Relaxed crystal structures

SeS7 (P-1), relaxed in r2SCAN+rVV10:
{"group": "P-1", "cell": {"a": 4.296, "b": 8.185, "c": 12.71, "alpha": 88.1, "beta": 79.31, "gamma": 74.42}, "sites": [["Se", "2i", 0.5338, 0.552, 0.3323], ["S", "2i", 0.3409, 0.3566, 0.4263], ["S", "2i", 0.7178, 0.1393, 0.4203], ["S", "2i", 0.6275, 0.9684, 0.323], ["S", "2i", 0.9022, 0.9694, 0.1722], ["S", "2i", 0.6335, 0.1438, 0.0805], ["S", "2i", 0.783, 0.3626, 0.079], ["S", "2i", 0.415, 0.5418, 0.1709]]}
